Relaxed structures from a DFT study of N on O's site in amorphous InGaZnO4

They can include metastable forms and reference structures, such as a clean host or a free molecule. Learned potentials proposed many of the starting structures, and made any amorphous part.

A periodic cell (Ga24In24NO95Zn24, charge -1), relaxed in HSE06:
168
Lattice="12.747 0 0 0 12.747 0 0 0 12.747" pbc="T T T"
O 6.782 2.963 0.048
O 2.679 4.361 0.008
In 8.675 1.842 0.076
O 9.924 3.49 0.224
O 3.792 7.043 0.187
In 7.043 10.174 0.165
O 8.246 12.229 0.186
O 6.758 5.74 0.312
O 10.429 6.931 0.304
Zn 5.078 2.045 0.484
Ga 9.995 11.517 0.532
O 5.988 8.366 0.585
In 3.346 11.63 0.649
O 11.288 0.109 0.654
O 9.008 9.561 0.657
In 0.149 3.173 0.786
O 1.011 6.67 1.141
O 1.527 12.625 1.093
Zn 3.903 8.725 1.289
O 3.945 0.821 1.486
O 12.629 10.303 1.471
Zn 6.98 7.115 1.684
Zn 3.363 4.034 1.779
Zn 6.744 4.216 1.767
O 8.159 1.706 2.067
O 5.073 3.259 2.139
Zn 10.11 3.968 2.06
Ga 10.345 6.946 2.121
Zn 12.424 12.206 2.15
O 1.762 2.958 2.172
Ga 2.184 1.139 2.339
O 11.597 2.703 2.35
O 3.881 10.45 2.406
O 7.038 10.392 2.37
O 9.704 11.42 2.437
In 7.834 12.473 2.526
O 11.243 5.475 2.649
O 8.562 7.268 2.716
In 8.981 9.422 2.832
O 8.32 4.354 2.932
O 10.944 8.471 2.93
O 3.445 7.783 2.97
In 1.523 6.873 3.117
Ga 12.383 9.566 3.119
O 6.191 6.085 3.224
Zn 5.09 1.6 3.252
Ga 5.474 10.681 3.322
O 0.59 0.825 3.406
O 3.02 5.185 3.417
O 5.852 12.478 3.567
Ga 4.466 6.434 3.703
O 3.212 1.543 3.98
O 1.12 8.825 3.957
O 11.956 11.128 3.986
Ga 11.955 2.162 4.07
In 8.438 2.441 4.085
Zn 2.969 9.677 4.115
Ga 8.01 5.854 4.171
N 8.399 0.317 4.55
In 2.328 3.456 4.549
In 11.412 5.247 4.703
O 5.101 9.55 4.707
In 10.046 11.782 4.656
O 6.378 2.084 4.809
O 10.287 3.337 4.763
O 0.502 6.314 4.855
O 9.02 9.822 4.85
Zn 0.396 12.362 4.915
O 0.306 3.438 5.006
O 9.669 6.373 4.986
O 2.382 11.519 5.004
O 11.346 0.809 5.169
Ga 6.694 0.239 5.386
Ga 3.255 0.351 5.405
O 4.462 6.915 5.459
O 7.599 4.568 5.551
O 3.944 3.643 5.848
Zn 5.872 3.611 5.849
O 7.348 7.259 5.861
Ga 5.741 8.243 5.851
In 9.494 8.179 6.061
O 11.55 8.921 6.145
O 4.89 12.664 6.054
In 0.57 7.918 6.159
O 2.248 1.315 6.617
Zn 9.579 3.856 6.6
Zn 3.758 5.544 6.596
O 2.224 9.073 6.68
Zn 1.874 10.92 6.821
O 10.158 11.698 6.809
O 0.201 12.002 6.833
O 11.443 4.914 6.86
Ga 0.208 3.826 7.007
O 1.921 4.529 7.047
Ga 7.311 5.736 7.095
Zn 11.712 10.521 7.146
O 7.135 12.247 7.177
In 10.892 0.885 7.271
O 5.624 4.987 7.385
O 12.562 2.126 7.605
O 9.331 2.155 7.574
O 5.516 8.844 7.563
In 3.172 2.846 7.827
O 8.408 9.501 7.831
Ga 8.609 11.343 7.753
Ga 1.055 0.599 7.984
O 10.136 7.227 7.971
O 8.645 4.796 8.064
In 5.228 12.367 8.067
O 3.428 6.802 8.222
O 0.324 7.161 8.276
In 3.597 8.902 8.266
O 4.751 1.648 8.412
Ga 11.574 5.967 8.486
O 2.214 11.914 8.469
O 7.021 6.812 8.802
Zn 9.98 8.968 8.918
O 0.133 4.475 8.978
In 1.809 5.702 9.067
O 11.659 9.941 9.053
O 11.948 0.307 9.235
In 5.099 5.934 9.189
O 4.59 10.722 9.197
O 1.792 1.828 9.309
In 6.839 8.893 9.288
In 8.749 2.89 9.434
O 3.442 4.334 9.358
O 9.38 11.699 9.393
In 8.917 6.311 9.597
Zn 0.265 8.551 9.746
O 2.151 9.344 9.772
In 12.572 2.497 9.89
O 6.704 3.289 9.943
Ga 5.575 1.898 10.038
O 6.103 0.125 10.113
Ga 2.065 11.187 10.144
Ga 11.238 11.515 10.054
O 10.694 3.131 10.211
O 10.902 5.983 10.249
O 8.872 8.281 10.413
O 5.062 7.885 10.515
Zn 8.073 12.265 10.721
O 6.901 10.406 10.759
Ga 5.173 11.412 10.847
O 8.595 1.369 10.867
O 1.932 6.702 10.929
O 8.626 4.769 10.972
Zn 2.533 1.307 11.05
O 5.321 5.26 11.129
O 0.476 11.332 11.101
Zn 3.74 4.03 11.219
Zn 3.15 8.347 11.238
O 3.232 12.186 11.197
O 4.293 2.161 11.398
Ga 10.554 4.467 11.49
Ga 6.94 4.357 11.591
O 12.347 8.384 11.581
O 10.576 10.79 11.646
O 0.703 1.914 11.838
In 10.23 8.694 11.945
O 12.314 4.659 12.248
Ga 5.473 6.908 12.16
Zn 0.145 0.076 12.329
Zn 12.285 6.597 12.478
Ga 2.233 6.116 12.644
Zn 0.641 9.786 12.562
O 2.651 9.65 12.671
O 5.278 11.279 12.664
